Relaxed surfaces of Sr2IrSi (R3m)

Miller indices refer to the conventional cell with roughly a = 4.2 Å, c = 25.0 Å. A slab's termination, or an adsorbate's site, needn't be the most stable one. Unless it was free, the lattice is the bulk crystal's, which may come from another functional.

A (0001) slab (1 Ir, 1 Si and 2 Sr atoms), relaxed in RPBE:
4
Lattice="4.1419 0 0 -2.0709 3.587 0 0 0 19.8175" pbc="T T F"
Sr 0 0 7.765
Ir 2.071 1.196 9.908
Si 0 2.391 9.908
Sr 0 0 12.051

A (0001) slab with CO added as an adsorbate (1 C, 3 Ir, 1 O, 3 Si and 6 Sr atoms), relaxed in RPBE with the first 9 atoms held:
14
Lattice="0 7.174 0 -6.2128 3.587 0 0 0 19.8175" pbc="T T F"
Sr 0 0 6.515
Sr -2.071 3.587 6.515
Sr -4.142 7.174 6.515
Ir -2.071 1.196 8.658
Si -4.142 2.391 8.658
Si 0 2.391 8.658
Ir -4.142 4.783 8.658
Ir 0 4.783 8.658
Si -2.071 5.978 8.658
Sr -2.017 3.618 10.875
Sr -0.009 7.149 10.871
Sr -4.168 7.179 10.871
C -0.114 4.717 12.289
O -5.308 8.892 12.678

A (0001) slab with CO added as an adsorbate (1 C, 3 Ir, 1 O, 3 Si and 6 Sr atoms), relaxed in RPBE with the first 9 atoms held:
14
Lattice="0 7.174 0 -6.2128 3.587 0 0 0 19.8175" pbc="T T F"
Sr 0 0 6.515
Sr -2.071 3.587 6.515
Sr -4.142 7.174 6.515
Ir -2.071 1.196 8.658
Si -4.142 2.391 8.658
Si 0 2.391 8.658
Ir -4.142 4.783 8.658
Ir 0 4.783 8.658
Si -2.071 5.978 8.658
Sr -2.071 3.631 10.865
Sr -4.113 7.146 10.853
Sr -0.029 7.146 10.853
C -2.071 5.798 12.393
O -2.071 6.959 12.787

A (0001) slab with CO added as an adsorbate (1 C, 3 Ir, 1 O, 3 Si and 6 Sr atoms), relaxed in RPBE with the first 9 atoms held:
14
Lattice="0 7.174 0 -6.2128 3.587 0 0 0 19.8175" pbc="T T F"
Sr 0 0 6.515
Sr -2.071 3.587 6.515
Sr -4.142 7.174 6.515
Ir -2.071 1.196 8.658
Si -4.142 2.391 8.658
Si 0 2.391 8.658
Ir -4.142 4.783 8.658
Ir 0 4.783 8.658
Si -2.071 5.978 8.658
Sr 0 0 10.808
Sr -2.071 3.587 10.81
Sr -4.142 7.174 10.81
C 0 0 13.612
O 0 0 14.769
